Relaxed structures: R-3 ZnGeO3(0001) on P-3m1 Ge2Sb2Te5(0001)

3 cells of ZnGeO3(0001) on 4 of Ge2Sb2Te5(0001), with [01-10] along [11-20]; the film is strained by −1.3% and −1.3% in the plane and +1.1% along its normal. The learned potential PET-MAD placed the film on the substrate, for up to three pairs of terminations. DFT then relaxed up to 6 Å on each side of the interface, with the rest of the substrate held and the rest of the film rigid, and the same atoms of each slab alone.

The interface (40 Ge, 72 O, 16 Sb, 40 Te and 24 Zn atoms), relaxed in r2SCAN+rVV10:
192
Lattice="8.4865 0 0 -4.2433 7.3495 0 0 0 64.8" pbc="T T F"
Te 2.125 1.227 6.895
Te 6.368 1.227 6.895
Te 0.003 4.902 6.895
Te 4.247 4.902 6.895
Sb 0.006 0.004 8.601
Sb 4.249 0.004 8.601
Sb -2.116 3.679 8.601
Sb 2.127 3.679 8.601
Te 0.002 2.452 10.617
Te 4.245 2.452 10.617
Te -2.12 6.127 10.617
Te 2.124 6.127 10.617
Ge 2.122 1.225 12.277
Ge 6.365 1.225 12.277
Ge 0 4.9 12.277
Ge 4.243 4.9 12.277
Te 0 0 13.995
Te 4.243 0 13.995
Te -2.122 3.675 13.995
Te 2.122 3.675 13.995
Ge 0 2.45 15.714
Ge 4.243 2.45 15.714
Ge -2.122 6.125 15.714
Ge 2.122 6.125 15.714
Te 2.122 1.225 17.373
Te 6.365 1.225 17.373
Te 0 4.9 17.373
Te 4.243 4.9 17.373
Sb 0 0 19.403
Sb 4.243 0 19.403
Sb -2.122 3.675 19.403
Sb 2.122 3.675 19.403
Te 0 2.45 21.105
Te 4.243 2.45 21.105
Te -2.122 6.125 21.105
Te 2.122 6.125 21.105
Te 2.122 1.225 24.216
Te 6.365 1.225 24.216
Te 0 4.9 24.216
Te 4.243 4.9 24.216
Sb 0 0 25.919
Sb 4.243 0 25.919
Sb -2.122 3.675 25.919
Sb 2.122 3.675 25.919
Te 0 2.45 27.948
Te 4.243 2.45 27.948
Te -2.122 6.125 27.948
Te 2.122 6.125 27.948
Ge 2.122 1.225 29.607
Ge 6.365 1.225 29.607
Ge 0 4.9 29.607
Ge 4.243 4.9 29.607
Te 0 0 31.326
Te 4.243 0 31.326
Te -2.122 3.675 31.326
Te 2.122 3.675 31.326
Ge 0 2.45 33.044
Ge 4.243 2.45 33.044
Ge -2.122 6.125 33.044
Ge 2.122 6.125 33.044
Te 2.145 1.205 34.704
Te 6.357 1.2 34.728
Te 0.037 4.862 34.718
Te 4.283 4.913 34.723
Sb 4.308 0.07 36.719
Sb 2.025 3.712 36.7
Sb 4.244 7.249 36.732
Sb 6.35 3.672 36.809
Te 0.039 2.479 38.445
Te 4.305 2.398 38.472
Te -2.149 6.086 38.467
Te 2.139 6.095 38.45
Zn 4.965 1.126 41.045
Zn 0.705 3.554 41.031
Zn 4.975 6.003 41.029
O 0.757 1.731 41.535
O 3.359 1.992 41.532
O 6.549 2.046 41.478
O 4.98 4.172 41.479
O -0.882 4.467 41.484
O 2.283 4.487 41.475
O 0.738 6.642 41.477
O 3.379 6.902 41.477
O -1.96 6.957 41.538
Ge 7.794 1.107 42.474
Ge 3.543 3.561 42.472
Ge -0.694 6.014 42.477
Ge 6.377 3.561 42.609
Ge 2.134 6.01 42.599
Ge 2.133 1.11 42.665
O 6.537 0.245 43.602
O -0.825 2.623 43.62
O 2.302 2.708 43.65
O 4.922 2.914 43.617
O -1.941 5.142 43.622
O 3.425 5.079 43.603
O 0.681 5.357 43.604
O 3.433 0.167 43.653
O 0.665 0.458 43.653
Zn 4.974 1.117 44.452
Zn 0.707 3.565 44.45
Zn 4.963 5.997 44.45
Zn 7.796 1.107 45.344
Zn 3.543 3.554 45.344
Zn -0.698 6.013 45.346
O 3.608 1.75 46.148
O 6.193 1.958 46.148
O 0.838 2.066 46.148
O -0.635 4.199 46.148
O 1.95 4.408 46.148
O 5.082 4.515 46.148
O 3.608 6.649 46.148
O -2.293 6.858 46.148
O 0.838 6.965 46.148
Ge 2.132 1.108 47.072
Ge 6.375 3.558 47.072
Ge 2.132 6.007 47.072
Ge 4.961 1.108 47.358
Ge 0.718 3.558 47.358
Ge 4.961 6.007 47.358
O 6.255 0.15 48.281
O 0.9 0.257 48.281
O 3.484 0.466 48.281
O 2.012 2.599 48.281
O 5.143 2.707 48.281
O -0.759 2.915 48.281
O -2.232 5.049 48.281
O 0.9 5.157 48.281
O 3.484 5.365 48.281
Zn 7.79 1.107 49.092
Zn 3.547 3.557 49.092
Zn -0.696 6.007 49.092
Zn 2.133 1.107 49.985
Zn 6.376 3.557 49.985
Zn 2.133 6.007 49.985
O 6.437 1.75 50.794
O 0.536 1.958 50.793
O 3.667 2.066 50.794
O 2.193 4.199 50.794
O 4.779 4.408 50.793
O -0.576 4.515 50.794
O -2.05 6.649 50.794
O 0.536 6.858 50.793
O 3.667 6.965 50.794
Ge 4.961 1.108 51.717
Ge 0.718 3.558 51.717
Ge 4.961 6.007 51.717
Ge 7.79 1.108 52.003
Ge 3.547 3.558 52.003
Ge -0.697 6.007 52.003
O 0.597 0.15 52.927
O 3.729 0.257 52.926
O 6.313 0.466 52.926
O 4.84 2.599 52.927
O -0.514 2.707 52.926
O 2.07 2.915 52.926
O 0.597 5.049 52.927
O 3.729 5.157 52.926
O -2.174 5.365 52.926
Zn 2.132 1.107 53.75
Zn 6.375 3.557 53.75
Zn 2.132 6.007 53.75
Zn 4.962 1.108 54.605
Zn 0.718 3.558 54.605
Zn 4.962 6.007 54.605
O 0.762 1.768 55.458
O 3.389 1.963 55.459
O 6.488 2.042 55.459
O 5.005 4.218 55.458
O -0.855 4.413 55.459
O 2.245 4.492 55.459
O 0.762 6.667 55.458
O -1.998 6.942 55.459
O 3.389 6.863 55.459
Ge 7.789 1.108 56.46
Ge 3.546 3.557 56.46
Ge -0.697 6.007 56.46
Ge 2.131 1.107 56.615
Ge 6.374 3.557 56.615
Ge 2.131 6.007 56.615
O 3.379 0.166 57.589
O 6.566 0.209 57.588
O 0.691 0.497 57.589
O -0.864 2.615 57.589
O 2.323 2.659 57.588
O 4.935 2.947 57.589
O -1.921 5.109 57.588
O 3.379 5.065 57.589
O 0.691 5.397 57.589
Zn 4.96 1.107 57.899
Zn 0.717 3.557 57.899
Zn 4.96 6.007 57.899

The strained slab of R-3 ZnGeO3(0001) alone (24 Ge, 72 O and 24 Zn atoms), relaxed in r2SCAN+rVV10:
120
Lattice="8.4865 0 0 -4.2433 7.3495 0 0 0 30.24" pbc="T T F"
Zn 4.957 1.098 6.759
Zn 0.714 3.548 6.759
Zn 4.957 5.998 6.759
O 0.74 1.708 7.07
O 3.351 1.995 7.068
O 6.538 2.04 7.069
O 4.983 4.157 7.07
O -0.892 4.445 7.069
O 2.294 4.489 7.07
O 0.74 6.607 7.07
O -1.949 6.939 7.07
O 3.351 6.895 7.069
Ge 7.787 1.097 8.043
Ge 3.543 3.547 8.043
Ge -0.7 5.997 8.043
Ge 2.129 1.097 8.198
Ge 6.372 3.547 8.198
Ge 2.129 5.997 8.198
O 3.43 0.164 9.199
O 6.532 0.241 9.2
O 0.67 0.436 9.199
O -0.813 2.614 9.199
O 2.288 2.692 9.2
O 4.914 2.887 9.199
O -1.955 5.141 9.2
O 3.43 5.064 9.199
O 0.67 5.336 9.199
Zn 4.959 1.097 10.052
Zn 0.715 3.546 10.053
Zn 4.959 5.996 10.052
Zn 7.787 1.097 10.907
Zn 3.544 3.547 10.907
Zn -0.699 5.997 10.908
O 3.605 1.739 11.73
O 6.19 1.948 11.729
O 0.835 2.055 11.73
O -0.638 4.189 11.73
O 1.947 4.397 11.729
O 5.079 4.505 11.73
O 3.605 6.639 11.73
O -2.296 6.847 11.729
O 0.835 6.955 11.73
Ge 2.129 1.097 12.654
Ge 6.372 3.547 12.654
Ge 2.129 5.997 12.654
Ge 4.958 1.097 12.939
Ge 0.715 3.547 12.939
Ge 4.958 5.997 12.939
O 6.252 0.139 13.863
O 0.897 0.247 13.862
O 3.481 0.455 13.863
O 2.008 2.589 13.863
O 5.14 2.697 13.862
O -0.762 2.905 13.863
O -2.235 5.039 13.863
O 0.897 5.146 13.862
O 3.481 5.355 13.863
Zn 7.787 1.097 14.673
Zn 3.544 3.547 14.673
Zn -0.699 5.997 14.673
Zn 2.13 1.097 15.567
Zn 6.373 3.547 15.567
Zn 2.13 5.997 15.567
O 6.434 1.739 16.376
O 0.533 1.948 16.375
O 3.664 2.055 16.375
O 2.191 4.189 16.376
O 4.776 4.397 16.375
O -0.579 4.505 16.375
O -2.053 6.639 16.376
O 0.533 6.847 16.375
O 3.664 6.955 16.375
Ge 4.958 1.097 17.299
Ge 0.715 3.547 17.299
Ge 4.958 5.997 17.299
Ge 7.787 1.097 17.585
Ge 3.544 3.547 17.585
Ge -0.7 5.997 17.585
O 0.594 0.139 18.509
O 3.726 0.247 18.508
O 6.31 0.455 18.508
O 4.837 2.589 18.509
O -0.518 2.697 18.508
O 2.067 2.905 18.508
O 0.594 5.039 18.509
O 3.726 5.146 18.508
O -2.177 5.355 18.508
Zn 2.129 1.097 19.332
Zn 6.372 3.547 19.332
Zn 2.129 5.997 19.332
Zn 4.959 1.097 20.187
Zn 0.715 3.547 20.187
Zn 4.959 5.997 20.187
O 0.759 1.757 21.04
O 3.386 1.953 21.04
O 6.485 2.032 21.04
O 5.002 4.207 21.04
O -0.858 4.403 21.04
O 2.242 4.482 21.04
O 0.759 6.657 21.04
O -2.001 6.932 21.04
O 3.386 6.853 21.04
Ge 7.786 1.097 22.042
Ge 3.543 3.547 22.042
Ge -0.7 5.997 22.042
Ge 2.128 1.097 22.196
Ge 6.371 3.547 22.196
Ge 2.128 5.997 22.196
O 3.376 0.155 23.171
O 6.563 0.199 23.17
O 0.688 0.486 23.17
O -0.867 2.605 23.171
O 2.32 2.649 23.17
O 4.931 2.936 23.17
O -1.924 5.099 23.17
O 3.376 5.055 23.171
O 0.688 5.386 23.17
Zn 4.957 1.097 23.481
Zn 0.714 3.547 23.481
Zn 4.957 5.997 23.481
